Relaxed point defects in Nb5N6 (P63/mcm)

Each is one defect in a periodic cell, named by the atoms that it adds and removes. Nearby atoms may have rearranged, and its site needn't be the most stable one. Unless it was free, the lattice is the bulk crystal's, which may come from another functional.

Pd in place of one Nb atom (N48Nb39Pd), relaxed in r2SCAN:
88
Lattice="0 0 10.4047 10.4206 0 0 -5.2103 9.0245 0" pbc="T T T"
Nb 2.403 1.624 0
Nb 8.023 1.624 0
Nb 5.213 2.93 0.002
Pd 0 3.008 0.003
Nb 0.003 5.781 0
Nb 5.213 6.018 0.001
Nb -2.533 7.562 0.001
Nb 2.538 7.562 0
N 8.644 0.022 1.262
N 6.108 1.559 1.27
N 3.479 2.963 1.262
N 6.014 4.508 1.264
N -1.695 6.044 1.262
N 3.505 6.079 1.264
N -4.3 7.467 1.265
N 0.904 7.472 1.27
N -1.794 9.022 1.27
N 0.962 1.471 1.374
N 8.611 2.949 1.374
N 0.857 4.609 1.373
Nb 6.9 0.02 2.605
Nb -0.839 1.464 2.619
Nb 4.354 1.453 2.605
Nb 1.762 3.054 2.619
Nb 6.927 3.053 2.642
Nb -0.915 4.512 2.619
Nb 4.291 4.516 2.607
Nb -3.446 5.97 2.607
Nb 1.788 6.016 2.642
Nb -0.824 7.556 2.605
Nb 4.374 7.567 2.607
Nb -3.497 8.985 2.642
N 8.647 0.004 3.943
N 0.893 1.523 3.945
N 6.08 1.534 3.947
N 3.495 2.974 3.943
N 8.691 2.983 3.945
N 0.846 4.524 3.945
N 6.024 4.524 3.943
N -1.713 6.052 3.943
N 3.514 6.062 3.943
N 0.896 7.51 3.947
N 6.101 7.468 3.943
N -1.758 9.01 3.947
Nb 2.593 1.514 5.204
Nb 7.834 1.515 5.203
Nb 0.003 3.01 5.203
Nb 5.213 2.993 5.203
Nb 0.003 6.001 5.202
Nb 5.213 6.018 5.204
Nb -2.588 7.53 5.204
Nb 2.594 7.531 5.203
N 1.779 0.003 6.464
N 4.346 1.534 6.46
N 9.534 1.523 6.462
N 1.735 2.982 6.461
N 6.932 2.974 6.464
N -0.839 4.524 6.461
N 4.402 4.524 6.464
N 1.718 6.052 6.464
N 6.913 6.062 6.464
N -0.891 7.509 6.459
N 4.325 7.468 6.464
N 1.763 9.011 6.46
Nb 3.526 0.02 7.802
Nb 0.845 1.464 7.787
Nb 6.073 1.453 7.802
Nb -1.757 3.054 7.787
Nb 3.499 3.053 7.765
Nb 0.921 4.512 7.787
Nb 6.135 4.516 7.8
Nb -1.782 6.016 7.765
Nb 3.452 5.97 7.8
Nb -4.368 7.567 7.8
Nb 0.83 7.556 7.802
Nb 3.502 8.985 7.765
N 9.465 1.471 9.033
N 1.814 2.95 9.033
N -0.85 4.609 9.033
N 1.782 0.022 9.145
N 4.318 1.559 9.137
N 6.947 2.963 9.145
N 4.412 4.508 9.143
N 1.7 6.044 9.145
N -3.499 6.079 9.142
N -0.898 7.472 9.137
N 4.306 7.467 9.143
N 1.799 9.022 9.137

Pd in place of one N atom (N47Nb40Pd), relaxed in r2SCAN:
88
Lattice="0 0 10.4047 10.4206 0 0 -5.2103 9.0245 0" pbc="T T T"
Nb 7.844 1.52 0.012
Nb 0.01 3.011 0.005
Nb 5.202 2.994 0.032
Nb -0.008 6.03 0.032
Nb 5.22 6.014 0.005
Nb 2.634 7.504 0.012
N 3.437 0 1.281
N 8.644 0 1.278
N 0.896 1.537 1.258
N 6.113 1.54 1.284
N -1.716 2.979 1.283
N 3.501 2.966 1.259
N 0.836 4.518 1.271
N 6.047 4.507 1.271
N 3.494 6.045 1.283
N -1.71 6.058 1.259
N -4.315 7.487 1.258
N 0.903 7.485 1.284
Nb 1.701 0 2.587
Nb 6.911 0 2.615
Nb -0.844 1.467 2.599
Nb 4.376 1.464 2.6
Nb 1.77 3.051 2.573
Nb 6.974 3.053 2.614
Nb -0.903 4.501 2.598
Nb 4.308 4.523 2.598
Nb -3.44 5.973 2.573
Nb 1.764 5.972 2.614
Nb -0.834 7.561 2.6
Nb 4.366 7.558 2.599
N 3.447 0 3.939
N 6.11 1.546 3.944
N 0.895 1.578 3.904
N -1.703 2.978 3.948
N 3.506 3.003 3.885
N 0.83 4.509 3.931
N 6.04 4.515 3.931
N -1.705 6.021 3.885
N 3.508 6.046 3.948
N 6.105 7.447 3.904
N 0.899 7.479 3.944
N 8.65 0 3.951
Nb 7.813 1.524 5.213
Nb 2.757 1.581 5.199
Nb 0.048 3.032 5.177
Nb 5.174 2.981 5.231
Nb -0.037 6.044 5.231
Nb 5.259 5.992 5.177
Nb -2.453 7.444 5.199
Nb 2.603 7.501 5.213
Pd 0.776 0 5.744
N 7.015 0 6.486
N 4.355 1.5 6.525
N 9.508 1.57 6.487
N 1.722 2.972 6.495
N 6.935 2.961 6.496
N -0.805 4.513 6.485
N 4.406 4.512 6.485
N -3.488 6.053 6.495
N 1.725 6.063 6.496
N -0.855 7.524 6.525
N 4.298 7.455 6.487
Nb 3.56 0 7.795
Nb 8.734 0 7.844
Nb 6.08 1.463 7.826
Nb 3.462 3.043 7.818
Nb -1.758 3.059 7.823
Nb 0.93 4.528 7.822
Nb 6.14 4.497 7.822
Nb -1.748 5.982 7.818
Nb 3.452 5.965 7.823
Nb 0.87 7.562 7.826
Nb 0.82 1.525 7.883
Nb 6.03 7.499 7.883
N 1.75 0 9.061
N -0.814 4.526 9.148
N 4.397 4.499 9.148
N 7.007 0 9.157
N 4.338 1.53 9.16
N 9.524 1.538 9.16
N 1.74 3.012 9.166
N 6.939 2.967 9.159
N -3.47 6.012 9.166
N 1.729 6.058 9.159
N -0.872 7.495 9.16
N 4.314 7.486 9.16
Nb 2.605 1.463 10.359
Nb -2.605 7.562 10.359
